Relaxed crystal structures

MoGe2 (Pnma), relaxed in r2SCAN:
{"group": "Pnma", "cell": {"a": 6.349, "b": 3.462, "c": 8.575}, "sites": [["Mo", "4c", 0.2498, 0.25, 0.1711], ["Ge", "4c", 0.0632, 0.25, 0.8685], ["Ge", "4c", 0.1352, 0.25, 0.4597]]}

MoGe2 (I4/mmm), relaxed in r2SCAN:
{"group": "I4/mmm", "cell": {"a": 3.319, "c": 8.192}, "sites": [["Mo", "2a", 0, 0, 0], ["Ge", "4e", 0, 0, 0.3383]]}

Mo5B6 (Cmmm), relaxed in r2SCAN:
{"group": "Cmmm", "cell": {"a": 3.077, "b": 22.381, "c": 3.146}, "sites": [["Mo", "2a", 0, 0, 0], ["Mo", "4i", 0, 0.3854, 0], ["Mo", "4j", 0, 0.1955, 0.5], ["B", "4i", 0, 0.2727, 0], ["B", "4j", 0, 0.0834, 0.5], ["B", "4j", 0, 0.4597, 0.5]]}
